Relaxed surfaces of RbTa22Nb4S4 (P4/mmm)

Miller indices refer to the conventional cell with roughly a = 4.7 Å, c = 26.9 Å. A slab's termination, or an adsorbate's site, needn't be the most stable one. Unless it was free, the lattice is the bulk crystal's, which may come from another functional.

A (001) slab (8 Nb, 2 Rb, 8 S and 44 Ta atoms), relaxed in r2SCAN:
62
Lattice="6.6311 0 0 0 6.6311 0 0 0 42.906" pbc="T T F"
Rb 0 0 8.122
S 1.653 1.653 10.529
S 4.978 1.653 10.529
S 1.653 4.978 10.529
S 4.978 4.978 10.529
Nb 3.316 3.316 11.531
Nb 0 0 11.628
Nb 3.316 0 11.555
Nb 0 3.316 11.555
Ta 1.662 1.662 13.253
Ta 4.969 1.662 13.253
Ta 1.662 4.969 13.253
Ta 4.969 4.969 13.253
Ta 3.316 3.316 14.848
Ta 0 0 14.861
Ta 3.316 0 14.857
Ta 0 3.316 14.857
Ta 1.658 1.658 16.522
Ta 4.973 1.658 16.522
Ta 1.658 4.973 16.522
Ta 4.973 4.973 16.522
Ta 0 0 18.165
Ta 3.316 0 18.169
Ta 0 3.316 18.169
Ta 3.316 3.316 18.168
Ta 1.658 1.658 19.803
Ta 4.973 1.658 19.803
Ta 1.658 4.973 19.803
Ta 4.973 4.973 19.803
Ta 0 0 21.452
Ta 3.316 0 21.453
Ta 0 3.316 21.453
Ta 3.316 3.316 21.453
Ta 1.658 1.658 23.103
Ta 4.974 1.658 23.103
Ta 1.658 4.974 23.103
Ta 4.974 4.974 23.103
Ta 0 0 24.738
Ta 3.316 0 24.737
Ta 0 3.316 24.737
Ta 3.316 3.316 24.741
Ta 1.658 1.658 26.384
Ta 4.973 1.658 26.384
Ta 1.658 4.973 26.384
Ta 4.973 4.973 26.384
Ta 3.316 0 28.049
Ta 0 3.316 28.049
Ta 3.316 3.316 28.045
Ta 0 0 28.058
Ta 1.653 1.653 29.653
Ta 4.978 1.653 29.653
Ta 1.653 4.978 29.653
Ta 4.978 4.978 29.653
Nb 3.316 3.316 31.278
Nb 0 0 31.375
Nb 3.316 0 31.351
Nb 0 3.316 31.351
S 1.662 1.662 32.377
S 4.969 1.662 32.377
S 1.662 4.969 32.377
S 4.969 4.969 32.377
Rb 3.316 3.316 34.784

A (100) slab (12 Nb, 3 Rb, 12 S and 66 Ta atoms), relaxed in r2SCAN with the first 31 atoms held:
93
Lattice="4.6889 0 0 0 27.006 0 0 0 27.6223" pbc="T T F"
Ta 0 0 12.639
Ta 2.344 1.65 12.639
Ta 0 3.281 12.639
Ta 2.344 4.926 12.639
Ta 0 6.597 12.639
Ta 2.344 8.198 12.639
Nb 0 9.858 12.639
S 2.344 10.927 12.639
Rb 0 13.503 12.639
S 2.344 16.079 12.639
Nb 0 17.148 12.639
Ta 2.344 18.808 12.639
Ta 0 20.409 12.639
Ta 2.344 22.079 12.639
Ta 0 23.725 12.639
Ta 2.344 25.356 12.639
Ta 2.344 0 14.983
Ta 0 1.65 14.983
Ta 2.344 3.278 14.983
Ta 0 4.926 14.983
Ta 2.344 6.595 14.983
Ta 0 8.198 14.983
Nb 2.344 9.893 14.983
S 0 10.927 14.983
S 0 16.079 14.983
Nb 2.344 17.113 14.983
Ta 0 18.808 14.983
Ta 2.344 20.411 14.983
Ta 0 22.079 14.983
Ta 2.344 23.728 14.983
Ta 0 25.356 14.983
S 2.344 10.463 7.631
S 2.344 16.543 7.631
Rb 0 13.503 7.869
Ta 2.344 7.95 7.955
Ta 2.344 19.056 7.955
Ta 0 0 8.06
Ta 2.344 1.618 8.068
Ta 0 3.253 8.066
Ta 2.344 4.829 8.062
Ta 0 6.482 8.067
Nb 0 9.586 8.094
Nb 0 17.42 8.094
Ta 0 20.524 8.067
Ta 2.344 22.177 8.062
Ta 0 23.753 8.066
Ta 2.344 25.388 8.068
Ta 2.344 0 10.321
Ta 0 1.635 10.32
Ta 2.344 3.26 10.331
Ta 0 4.898 10.33
Ta 2.344 6.521 10.334
Ta 0 8.14 10.304
Nb 2.344 9.878 10.255
S 0 10.909 10.257
S 0 16.097 10.257
Nb 2.344 17.128 10.255
Ta 0 18.866 10.304
Ta 2.344 20.485 10.334
Ta 0 22.108 10.33
Ta 2.344 23.746 10.331
Ta 0 25.371 10.32
Ta 0 0 17.299
Ta 2.344 1.631 17.3
Ta 0 3.254 17.288
Ta 2.344 4.883 17.289
Ta 0 6.504 17.281
Ta 2.344 8.12 17.322
Nb 0 9.826 17.342
Nb 0 17.18 17.342
Ta 2.344 18.886 17.322
Ta 0 20.502 17.281
Ta 2.344 22.123 17.289
Ta 0 23.752 17.288
Ta 2.344 25.375 17.3
S 2.344 10.878 17.383
S 2.344 16.128 17.383
Rb 0 13.503 18.532
Nb 2.344 9.555 19.538
Nb 2.344 17.451 19.538
Ta 2.344 0 19.567
Ta 0 1.61 19.559
Ta 2.344 3.236 19.563
Ta 0 4.803 19.567
Ta 2.344 6.441 19.566
Ta 2.344 20.565 19.566
Ta 0 22.203 19.567
Ta 2.344 23.77 19.563
Ta 0 25.396 19.559
Ta 0 7.893 19.677
Ta 0 19.113 19.677
S 0 10.372 19.991
S 0 16.634 19.991

A (101) slab (12 Nb, 3 Rb, 12 S and 66 Ta atoms), relaxed in r2SCAN with the first 45 atoms held:
93
Lattice="4.6889 0 0 0 27.41 0 0 0 31.1881" pbc="T T F"
Ta 2.344 0.021 12.411
S 0 14.639 12.57
Ta 0 1.628 12.69
Nb 2.344 15.657 12.747
Ta 2.344 3.25 12.972
Ta 0 17.327 13.037
Ta 0 4.896 13.258
Ta 2.344 18.907 13.311
Ta 2.344 6.473 13.532
Ta 0 20.551 13.596
Nb 0 8.109 13.816
Ta 2.344 22.175 13.878
S 2.344 9.162 13.998
Ta 0 23.779 14.157
Rb 0 11.7 14.439
Ta 2.344 25.405 14.439
Ta 0 27.03 14.721
S 2.344 14.237 14.88
Ta 2.344 1.225 15
Nb 0 15.291 15.063
Ta 0 2.849 15.282
Ta 2.344 16.926 15.347
Ta 2.344 4.493 15.567
Ta 0 18.503 15.62
Ta 0 6.072 15.842
Ta 2.344 20.15 15.906
Nb 2.344 7.742 16.131
Ta 0 21.771 16.188
S 0 8.761 16.308
Ta 2.344 23.378 16.467
Ta 0 25.004 16.749
Ta 2.344 26.629 17.031
S 0 13.836 17.19
Ta 0 0.826 17.31
Nb 2.344 14.855 17.366
Ta 2.344 2.448 17.592
Ta 0 16.525 17.656
Ta 0 4.094 17.878
Ta 2.344 18.104 17.931
Ta 2.344 5.671 18.151
Ta 0 19.749 18.216
Nb 0 7.307 18.435
Ta 2.344 21.373 18.498
S 2.344 8.36 18.618
Ta 0 22.977 18.777
S 0 16.056 7.748
Nb 2.344 16.768 8.318
Ta 0 18.444 8.462
Ta 2.344 19.848 8.819
Ta 0 21.464 9.1
Ta 2.344 23.009 9.375
Ta 0 24.605 9.657
Rb 0 12.398 9.939
Ta 2.344 26.207 9.924
Ta 0 0.39 10.206
S 2.344 15.074 10.218
Nb 0 16.139 10.428
Ta 2.344 2.012 10.481
Ta 2.344 17.808 10.743
Ta 0 3.594 10.754
Ta 2.344 5.226 11.041
Ta 0 19.391 11.063
Ta 0 6.707 11.174
S 0 9.234 11.332
Ta 2.344 20.989 11.332
Nb 2.344 8.32 11.618
Ta 0 22.596 11.613
Ta 2.344 24.199 11.875
Ta 0 25.811 12.151
Ta 2.344 24.594 19.035
Ta 0 26.206 19.31
Rb 0 10.995 19.418
Ta 2.344 0.396 19.573
Nb 0 14.726 19.572
Ta 0 1.995 19.853
S 2.344 13.79 19.863
Ta 2.344 16.312 20.02
Ta 2.344 3.593 20.121
Ta 0 17.781 20.148
Ta 2.344 19.414 20.435
Ta 0 5.172 20.458
Ta 0 20.986 20.707
Nb 2.344 6.864 20.766
S 0 7.839 20.956
Ta 2.344 22.607 20.983
Ta 0 24.199 21.266
Ta 2.344 25.793 21.532
Ta 0 27.388 21.813
Ta 2.344 1.517 22.087
Ta 0 3.121 22.376
Ta 2.344 4.522 22.727
Nb 0 6.214 22.889
S 2.344 6.874 23.476

A (101) slab (20 Nb, 5 Rb, 20 S and 110 Ta atoms), relaxed in r2SCAN with the first 45 atoms held:
155
Lattice="4.6889 0 0 0 27.41 0 0 0 40.4276" pbc="T T F"
Ta 2.344 26.629 17.031
S 0 13.836 17.19
Ta 0 0.826 17.31
Nb 2.344 14.855 17.366
Ta 2.344 2.448 17.592
Ta 0 16.525 17.656
Ta 0 4.094 17.878
Ta 2.344 18.104 17.931
Ta 2.344 5.671 18.151
Ta 0 19.749 18.216
Nb 0 7.307 18.435
Ta 2.344 21.373 18.498
S 2.344 8.36 18.618
Ta 0 22.977 18.777
Rb 0 10.898 19.059
Ta 2.344 24.603 19.059
Ta 0 26.228 19.341
S 2.344 13.435 19.499
Ta 2.344 0.423 19.62
Nb 0 14.489 19.682
Ta 0 2.046 19.902
Ta 2.344 16.124 19.966
Ta 2.344 3.691 20.187
Ta 0 17.701 20.24
Ta 0 5.27 20.461
Ta 2.344 19.348 20.526
Nb 2.344 6.94 20.751
Ta 0 20.969 20.808
S 0 7.959 20.928
Ta 2.344 22.576 21.087
Ta 0 24.202 21.369
Ta 2.344 25.827 21.651
S 0 13.034 21.809
Ta 0 0.024 21.93
Nb 2.344 14.053 21.986
Ta 2.344 1.645 22.212
Ta 0 15.723 22.276
Ta 0 3.292 22.497
Ta 2.344 17.302 22.55
Ta 2.344 4.869 22.771
Ta 0 18.947 22.836
Nb 0 6.504 23.055
Ta 2.344 20.571 23.118
S 2.344 7.558 23.238
Ta 0 22.175 23.396
S 0 16.082 7.677
Nb 2.344 16.768 8.286
Ta 0 18.44 8.469
Ta 2.344 19.839 8.855
Ta 0 21.455 9.149
Ta 2.344 22.986 9.418
Ta 0 24.573 9.697
Rb 0 12.345 9.928
Ta 2.344 26.175 9.97
S 2.344 15.036 10.141
Ta 0 0.367 10.24
Nb 0 16.117 10.353
Ta 2.344 1.968 10.509
Ta 2.344 17.786 10.74
Ta 0 3.517 10.769
Ta 2.344 5.148 11.047
Ta 0 19.371 11.085
Ta 0 6.62 11.171
S 0 9.148 11.228
Ta 2.344 20.968 11.378
Nb 2.344 8.234 11.565
Ta 0 22.581 11.664
Ta 2.344 24.184 11.915
Ta 0 25.793 12.184
S 0 14.624 12.469
Ta 2.344 27.401 12.457
Ta 0 1.59 12.746
Nb 2.344 15.611 12.662
Ta 2.344 3.21 13.022
Ta 0 17.29 13.004
Ta 0 4.812 13.284
Ta 2.344 18.872 13.343
Ta 2.344 6.414 13.52
Ta 0 20.518 13.638
Nb 0 8.101 13.722
S 2.344 9.163 13.91
Ta 2.344 22.156 13.93
Ta 0 23.774 14.211
Rb 0 11.678 14.45
Ta 2.344 25.396 14.476
S 2.344 14.238 14.841
Ta 0 27.016 14.756
Ta 2.344 1.22 15.024
Nb 0 15.271 15.015
Ta 0 2.852 15.304
Ta 2.344 16.896 15.339
Ta 2.344 4.494 15.592
Ta 0 18.473 15.621
Ta 0 6.087 15.82
Ta 2.344 20.122 15.93
Nb 2.344 7.767 16.095
S 0 8.748 16.242
Ta 0 21.753 16.207
Ta 2.344 23.371 16.491
Ta 0 25.001 16.77
Ta 2.344 23.804 23.656
Rb 0 10.085 23.779
Ta 0 25.434 23.935
S 2.344 12.648 24.19
Ta 2.344 27.049 24.218
Nb 0 13.667 24.339
Ta 0 1.272 24.496
Ta 2.344 15.308 24.607
Ta 2.344 2.919 24.809
Ta 0 16.899 24.833
Ta 0 4.5 25.093
Ta 2.344 18.546 25.12
Nb 2.344 6.165 25.421
Ta 0 20.173 25.399
S 0 7.158 25.595
Ta 2.344 21.791 25.668
Ta 0 23.41 25.946
Ta 2.344 25.027 26.213
S 0 12.243 26.526
Ta 0 26.648 26.494
Nb 2.344 13.263 26.699
Ta 2.344 0.871 26.785
Ta 0 14.991 26.904
Ta 0 2.518 27.087
Ta 2.344 16.596 27.137
Ta 2.344 4.099 27.426
Ta 0 18.192 27.4
Ta 2.344 19.811 27.676
Nb 0 5.743 27.752
S 2.344 6.767 27.96
Ta 0 21.405 27.966
Ta 2.344 23.008 28.241
Ta 0 24.614 28.507
Rb 0 9.448 28.776
Ta 2.344 26.214 28.758
Nb 0 13.219 28.863
Ta 0 0.407 29.046
S 2.344 12.278 29.203
Ta 2.344 2.001 29.339
Ta 2.344 14.805 29.257
Ta 0 16.264 29.38
Ta 0 3.582 29.702
Ta 2.344 17.891 29.657
Ta 0 19.427 29.916
Nb 2.344 5.27 30.072
Ta 2.344 21.027 30.186
S 0 6.253 30.27
Ta 0 22.625 30.455
Ta 2.344 24.219 30.73
Ta 0 25.802 31.01
Ta 2.344 27.324 31.28
Ta 0 1.517 31.581
Ta 2.344 2.909 31.962
Nb 0 4.593 32.162
S 2.344 5.237 32.778

A (112) slab (16 Nb, 4 Rb, 16 S and 88 Ta atoms), relaxed in r2SCAN:
124
Lattice="6.6311 0 0 0 27.8082 0 0 0 30.278" pbc="T T F"
Nb 3.316 16.545 8.061
Nb 0 16.551 8.062
Ta 0 19.216 8.757
Ta 3.316 19.208 8.756
S 1.652 14.826 9.016
S 4.979 14.826 9.016
Ta 1.657 27.608 9.358
Ta 4.974 27.608 9.358
Ta 0 22.339 9.697
Ta 3.316 22.337 9.695
Ta 1.659 17.307 9.979
Ta 4.972 17.307 9.979
Ta 1.653 2.751 10.182
Ta 4.978 2.751 10.182
Rb 0 11.249 10.17
Ta 0 25.574 10.27
Ta 3.316 25.576 10.27
Ta 1.658 20.37 10.682
Ta 4.973 20.37 10.682
Nb 0 15.133 11.021
Nb 3.316 15.115 11.015
Ta 1.65 5.897 11.074
Ta 4.981 5.897 11.074
Ta 0 0.834 11.23
Ta 3.316 0.837 11.228
S 1.664 8.453 11.193
S 4.967 8.453 11.193
Ta 1.658 23.546 11.468
Ta 4.973 23.546 11.468
Ta 0 18.362 11.949
Ta 3.316 18.364 11.95
Ta 0 4.022 12.072
Ta 3.316 4.023 12.068
S 1.656 13.683 12.315
S 4.976 13.683 12.315
Ta 1.658 26.659 12.331
Ta 4.973 26.659 12.331
Nb 3.316 7.313 12.669
Nb 0 7.358 12.681
Ta 0 21.528 12.667
Ta 3.316 21.528 12.667
Ta 1.657 16.308 13.052
Ta 4.974 16.308 13.052
Ta 1.659 2.053 13.218
Ta 4.972 2.053 13.218
Rb 3.316 10.742 13.356
Ta 0 24.677 13.522
Ta 3.316 24.677 13.522
Ta 1.657 19.507 13.929
Ta 4.974 19.507 13.929
Ta 1.659 5.225 14.06
Ta 4.972 5.225 14.06
Nb 0 14.174 14.276
Nb 3.316 14.219 14.294
Ta 0 0.001 14.411
Ta 3.316 -0.001 14.41
S 1.654 7.882 14.656
S 4.977 7.882 14.656
Ta 1.657 22.681 14.741
Ta 4.974 22.681 14.741
Ta 0 17.457 15.026
Ta 3.316 17.455 15.026
Ta 0 3.238 15.252
Ta 3.316 3.236 15.252
Ta 1.658 25.82 15.537
Ta 4.973 25.82 15.537
S 1.661 12.811 15.622
S 4.97 12.811 15.622
Ta 0 20.693 15.868
Ta 3.316 20.691 15.867
Nb 0 6.474 15.984
Nb 3.316 6.519 16.002
Ta 1.656 15.467 16.218
Ta 4.975 15.467 16.218
Ta 1.659 1.185 16.349
Ta 4.972 1.185 16.349
Ta 0 23.824 16.756
Ta 3.316 23.823 16.756
Rb 0 9.951 16.922
Ta 1.657 18.64 17.06
Ta 4.974 18.64 17.06
Ta 1.658 4.384 17.226
Ta 4.973 4.384 17.226
Nb 3.316 13.335 17.597
Nb 0 13.38 17.609
Ta 0 26.973 17.611
Ta 3.316 26.972 17.611
Ta 1.657 21.841 17.947
Ta 4.974 21.841 17.947
S 1.66 7.009 17.963
S 4.971 7.009 17.963
Ta 0 16.669 18.21
Ta 3.316 16.671 18.206
Ta 0 2.329 18.328
Ta 3.316 2.331 18.329
Ta 1.657 24.955 18.81
Ta 4.974 24.955 18.81
Ta 3.316 19.859 19.048
S 1.652 12.24 19.085
S 4.98 12.24 19.085
Ta 0 19.855 19.05
Ta 1.665 14.795 19.204
Ta 4.966 14.795 19.204
Nb 0 5.577 19.263
Nb 3.316 5.559 19.257
Ta 1.658 0.323 19.596
Ta 4.974 0.323 19.596
Ta 0 22.925 20.008
Ta 3.316 22.926 20.008
Rb 3.316 9.443 20.108
Ta 1.662 17.941 20.097
Ta 4.969 17.941 20.097
Ta 1.656 3.385 20.299
Ta 4.975 3.385 20.299
Ta 0 26.164 20.583
Ta 3.316 26.162 20.581
Ta 1.659 20.892 20.92
Ta 4.972 20.892 20.92
S 1.663 5.867 21.262
S 4.968 5.867 21.262
Ta 0 1.484 21.522
Ta 3.316 1.477 21.521
Nb 0 4.148 22.217
Nb 3.316 4.141 22.216

A (201) slab (20 Nb, 5 Rb, 20 S and 110 Ta atoms), relaxed in r2SCAN with the first 56 atoms held:
155
Lattice="4.6889 0 0 0 54.2151 0 0 0 27.3556" pbc="T T F"
Ta 2.344 1.238 11.596
Ta 0 28.345 11.596
Ta 0 2.863 11.737
Ta 2.344 29.968 11.737
Ta 2.344 4.502 11.88
Ta 0 31.61 11.88
Ta 0 6.167 12.024
Ta 2.344 33.273 12.024
Ta 2.344 7.762 12.163
Ta 0 34.87 12.163
Nb 0 9.416 12.306
Nb 2.344 36.558 12.309
S 2.344 10.481 12.399
S 0 37.588 12.399
Rb 0 13.047 12.621
S 2.344 15.613 12.844
S 0 42.72 12.844
Nb 0 16.678 12.937
Nb 2.344 43.751 12.934
Ta 2.344 18.332 13.08
Ta 0 45.439 13.08
Ta 0 19.927 13.219
Ta 2.344 47.036 13.219
Ta 2.344 21.591 13.363
Ta 0 48.699 13.363
Ta 0 23.231 13.505
Ta 2.344 50.341 13.506
Ta 2.344 24.856 13.647
Ta 0 51.963 13.647
Ta 0 26.499 13.789
Ta 2.344 53.607 13.789
Ta 0 1.035 13.932
Ta 2.344 28.143 13.932
Ta 2.344 2.658 14.073
Ta 0 29.768 14.073
Ta 0 4.3 14.215
Ta 2.344 31.407 14.215
Ta 2.344 5.962 14.36
Ta 0 33.072 14.36
Ta 0 7.559 14.498
Ta 2.344 34.667 14.498
Nb 2.344 9.248 14.645
Nb 0 36.32 14.642
S 0 10.278 14.734
S 2.344 37.386 14.734
Rb 0 39.952 14.957
S 0 15.41 15.18
S 2.344 42.518 15.18
Nb 2.344 16.44 15.269
Nb 0 43.583 15.272
Ta 0 18.129 15.416
Ta 2.344 45.236 15.416
Ta 2.344 19.726 15.554
Ta 0 46.831 15.554
Ta 0 21.388 15.699
Ta 2.344 48.496 15.699
S 2.344 16.487 7.909
S 0 43.719 7.923
Rb 0 13.535 8.152
Nb 0 17.35 8.433
Ta 2.344 18.983 8.444
Nb 2.344 44.491 8.42
Ta 0 46.166 8.433
Ta 0 20.432 8.677
Ta 2.344 47.594 8.666
Ta 2.344 22.095 8.808
Ta 0 49.242 8.801
Ta 0 23.655 8.948
Ta 2.344 50.787 8.942
Ta 2.344 25.279 9.095
Ta 0 52.402 9.093
Ta 0 26.906 9.234
Ta 2.344 54.027 9.231
Ta 0 1.435 9.368
Ta 2.344 28.535 9.371
Ta 2.344 3.072 9.502
Ta 0 30.173 9.503
Ta 0 4.653 9.632
Ta 2.344 31.749 9.633
S 0 10.338 9.73
S 2.344 37.414 9.731
Ta 2.344 6.315 9.79
Ta 0 7.801 9.8
Ta 0 33.412 9.79
Ta 2.344 34.884 9.796
Rb 0 40.293 9.935
Nb 2.344 9.447 10.098
Nb 0 36.508 10.101
S 0 15.845 10.487
S 2.344 42.989 10.466
Nb 2.344 16.869 10.556
Nb 0 44.041 10.586
Ta 0 18.594 10.764
Ta 2.344 45.729 10.754
Ta 2.344 20.206 10.929
Ta 0 47.336 10.938
Ta 0 21.821 11.059
Ta 2.344 48.949 11.064
Ta 2.344 23.465 11.205
Ta 0 50.582 11.209
Ta 0 25.084 11.328
Ta 2.344 52.2 11.329
Ta 2.344 26.713 11.466
Ta 0 53.826 11.467
Ta 2.344 23.03 15.814
Ta 0 50.137 15.811
Ta 0 24.648 15.967
Ta 2.344 51.758 15.968
Ta 2.344 26.277 16.105
Ta 0 53.39 16.106
Ta 2.344 0.8 16.245
Ta 0 27.903 16.243
Ta 0 2.418 16.368
Ta 2.344 29.519 16.365
Ta 2.344 4.053 16.512
Ta 0 31.145 16.511
Ta 0 5.666 16.641
Ta 2.344 32.759 16.636
Ta 2.344 7.273 16.824
Ta 0 34.364 16.838
Nb 0 8.96 16.995
Nb 2.344 36.075 17.007
S 2.344 10.012 17.113
S 0 37.054 17.103
Nb 0 16.49 17.478
Nb 2.344 43.582 17.482
Rb 0 12.706 17.656
S 2.344 15.584 17.848
Ta 2.344 18.113 17.783
Ta 0 19.586 17.787
S 0 42.753 17.835
Ta 0 45.247 17.797
Ta 2.344 46.707 17.793
Ta 2.344 21.251 17.936
Ta 0 48.371 17.939
Ta 0 22.824 18.073
Ta 2.344 49.938 18.072
Ta 2.344 24.448 18.197
Ta 0 51.562 18.195
Ta 0 26.072 18.335
Ta 2.344 53.189 18.336
Ta 0 0.597 18.483
Ta 2.344 27.697 18.482
Ta 2.344 2.21 18.634
Ta 0 29.303 18.634
Ta 0 3.758 18.774
Ta 2.344 30.848 18.774
Ta 2.344 5.407 18.91
Ta 0 32.488 18.917
Ta 0 6.838 19.145
Nb 2.344 8.514 19.158
Ta 2.344 33.906 19.15
Nb 0 35.61 19.173
S 0 9.284 19.658
S 2.344 36.311 19.703

A (201) slab (20 Nb, 5 Rb, 20 S and 110 Ta atoms), relaxed in r2SCAN with the first 63 atoms held:
155
Lattice="4.6889 0 0 0 54.2151 0 0 0 29.4685" pbc="T T F"
Rb 0 39.952 12.399
S 0 15.41 12.621
S 2.344 42.518 12.621
Nb 2.344 16.44 12.711
Nb 0 43.583 12.714
Ta 0 18.129 12.857
Ta 2.344 45.236 12.857
Ta 2.344 19.726 12.996
Ta 0 46.831 12.996
Ta 0 21.388 13.14
Ta 2.344 48.496 13.14
Ta 2.344 23.03 13.283
Ta 0 50.136 13.283
Ta 0 24.653 13.424
Ta 2.344 51.761 13.424
Ta 2.344 26.296 13.566
Ta 0 53.404 13.566
Ta 2.344 0.832 13.709
Ta 0 27.94 13.709
Ta 2.344 29.562 13.85
Ta 0 2.457 13.85
Ta 2.344 4.097 13.992
Ta 0 31.204 13.992
Ta 0 5.762 14.137
Ta 2.344 32.867 14.137
Ta 2.344 7.357 14.275
Ta 0 34.464 14.275
Nb 0 9.01 14.419
Nb 2.344 36.153 14.422
S 2.344 10.075 14.511
S 0 37.183 14.511
Rb 0 12.641 14.734
S 2.344 15.207 14.957
Nb 0 16.272 15.049
S 0 42.315 14.957
Nb 2.344 43.345 15.046
Ta 2.344 17.926 15.193
Ta 0 45.034 15.193
Ta 0 19.521 15.331
Ta 2.344 46.631 15.332
Ta 2.344 21.186 15.476
Ta 0 48.293 15.476
Ta 0 22.825 15.618
Ta 2.344 49.935 15.619
Ta 2.344 24.45 15.759
Ta 0 51.558 15.759
Ta 0 26.094 15.902
Ta 2.344 53.201 15.902
Ta 0 0.63 16.045
Ta 2.344 27.737 16.045
Ta 2.344 2.252 16.186
Ta 0 29.362 16.186
Ta 0 3.894 16.328
Ta 2.344 31.002 16.328
Ta 2.344 5.557 16.472
Ta 0 32.666 16.473
Ta 0 7.154 16.611
Ta 2.344 34.261 16.611
Nb 2.344 8.842 16.758
S 0 9.872 16.847
Nb 0 35.915 16.755
S 2.344 36.98 16.847
Rb 0 39.546 17.07
S 0 16.406 7.698
Nb 2.344 17.163 8.204
Ta 0 18.845 8.203
Ta 2.344 20.275 8.44
Ta 0 21.906 8.582
Ta 2.344 23.468 8.723
Ta 0 25.081 8.867
Ta 2.344 26.687 8.999
Ta 0 28.288 9.144
Ta 2.344 29.899 9.277
Ta 0 31.456 9.407
Ta 2.344 33.08 9.538
S 0 37.008 9.477
Ta 0 34.525 9.554
Nb 2.344 36.183 9.84
S 0 43.202 10.064
Rb 0 12.954 10.19
S 2.344 15.642 10.243
Nb 0 16.721 10.361
Ta 2.344 18.41 10.532
Nb 2.344 43.97 10.535
Ta 0 45.664 10.508
Ta 0 20.014 10.715
Ta 2.344 21.627 10.848
Ta 2.344 47.091 10.765
Ta 0 48.749 10.895
Ta 0 23.251 10.99
Ta 2.344 50.34 11.046
Ta 2.344 24.869 11.117
Ta 0 51.969 11.2
Ta 0 26.492 11.259
Ta 2.344 53.601 11.346
Ta 2.344 28.117 11.399
Ta 0 1.012 11.482
Ta 2.344 2.649 11.615
Ta 0 29.732 11.554
Ta 0 4.251 11.743
Ta 2.344 31.35 11.692
Ta 0 32.961 11.839
Ta 2.344 5.911 11.904
Ta 0 7.387 11.907
S 0 9.927 11.864
Ta 2.344 34.566 11.926
Nb 0 36.25 12.06
S 2.344 37.304 12.115
Nb 2.344 9.032 12.21
S 0 15.019 17.33
Nb 0 43.398 17.258
Nb 2.344 16.047 17.422
Ta 0 17.781 17.525
Ta 2.344 19.397 17.633
S 2.344 42.491 17.599
Ta 2.344 45.026 17.567
Ta 0 46.487 17.565
Ta 2.344 48.149 17.726
Ta 0 21.011 17.776
Ta 2.344 22.643 17.918
Ta 0 49.744 17.856
Ta 2.344 51.379 17.989
Ta 0 24.259 18.07
Ta 0 53.009 18.123
Ta 2.344 25.883 18.209
Ta 2.344 0.419 18.269
Ta 0 27.51 18.349
Ta 0 2.059 18.419
Ta 2.344 29.127 18.476
Ta 2.344 3.656 18.566
Ta 0 30.743 18.619
Ta 0 5.318 18.697
Ta 2.344 32.357 18.75
Ta 2.344 6.765 18.948
Nb 0 8.417 18.926
Ta 0 33.959 18.952
Nb 2.344 35.671 19.114
S 0 36.655 19.217
S 2.344 9.261 19.424
Rb 0 12.253 19.488
Nb 0 16.15 19.6
Ta 2.344 17.768 19.879
Ta 0 19.239 19.897
S 2.344 15.237 19.985
Ta 2.344 20.882 20.046
Ta 0 22.45 20.177
Ta 2.344 24.075 20.317
Ta 0 25.681 20.465
Ta 2.344 27.288 20.599
Ta 0 28.9 20.745
Ta 2.344 30.457 20.885
Ta 0 32.079 21.037
Ta 2.344 33.504 21.268
Nb 0 35.206 21.283
S 2.344 35.909 21.814

A (101) slab (12 Nb, 3 Rb, 12 S and 66 Ta atoms), relaxed in r2SCAN with the first 33 atoms held:
93
Lattice="4.6889 0 0 0 27.41 0 0 0 29.4772" pbc="T T F"
Ta 2.344 24.983 12.288
Ta 0 26.608 12.57
Ta 2.344 0.823 12.852
S 0 15.441 13.01
Ta 0 2.43 13.131
Nb 2.344 16.459 13.187
Ta 2.344 4.052 13.413
Ta 0 18.129 13.477
Ta 0 5.698 13.698
Ta 2.344 19.709 13.751
Ta 2.344 7.275 13.972
Ta 0 21.353 14.037
Nb 0 8.911 14.256
Ta 2.344 22.977 14.319
S 2.344 9.964 14.439
Ta 0 24.581 14.597
Rb 0 12.502 14.88
Ta 2.344 26.207 14.88
Ta 0 0.422 15.162
S 2.344 15.04 15.32
Ta 2.344 2.027 15.44
Nb 0 16.093 15.503
Ta 0 3.651 15.722
Ta 2.344 17.728 15.787
Ta 2.344 5.295 16.008
Ta 0 19.306 16.061
Ta 0 6.874 16.282
Ta 2.344 20.952 16.347
Nb 2.344 8.544 16.572
Ta 0 22.573 16.628
S 0 9.563 16.749
Ta 2.344 24.18 16.907
Ta 0 25.806 17.19
S 0 16.847 8.197
Ta 0 0.033 8.272
Ta 2.344 1.688 8.379
Ta 0 3.148 8.629
Nb 2.344 17.566 8.756
Ta 2.344 4.762 8.928
Ta 0 19.243 8.887
Ta 0 6.402 9.204
Ta 2.344 20.64 9.239
Ta 2.344 7.855 9.333
S 2.344 10.388 9.411
Ta 0 22.244 9.512
Nb 0 9.453 9.743
Ta 2.344 23.781 9.74
Rb 0 13.257 9.87
Ta 0 25.303 10.039
Ta 2.344 26.95 10.134
Ta 0 1.194 10.611
S 2.344 15.892 10.661
Ta 2.344 2.795 10.876
Nb 0 16.94 10.88
Ta 0 4.43 11.122
Ta 2.344 18.609 11.183
Ta 2.344 6.041 11.424
Ta 0 20.189 11.512
Ta 0 7.639 11.673
Ta 2.344 21.787 11.772
Nb 2.344 9.362 11.907
S 0 10.375 12.091
Ta 0 23.38 12.056
Ta 2.344 0.012 17.439
Ta 0 1.6 17.701
S 0 14.647 17.669
Nb 2.344 15.664 17.85
Ta 2.344 3.209 17.978
Ta 0 17.377 18.087
Ta 0 4.81 18.252
Ta 2.344 18.982 18.348
Ta 2.344 6.388 18.575
Ta 0 20.587 18.611
Nb 0 8.063 18.882
Ta 2.344 22.207 18.863
S 2.344 9.104 19.099
Ta 0 23.862 19.321
Ta 2.344 25.481 19.45
Ta 0 27.039 19.728
Rb 0 11.768 19.858
Ta 2.344 1.199 19.967
Nb 0 15.583 20.026
Ta 0 2.737 20.225
S 2.344 14.633 20.35
Ta 2.344 17.169 20.434
Ta 2.344 4.35 20.508
Ta 0 18.616 20.563
Ta 0 5.749 20.866
Ta 2.344 20.29 20.876
Nb 2.344 7.421 21
Ta 0 21.757 21.109
Ta 2.344 23.344 21.226
S 0 8.145 21.564
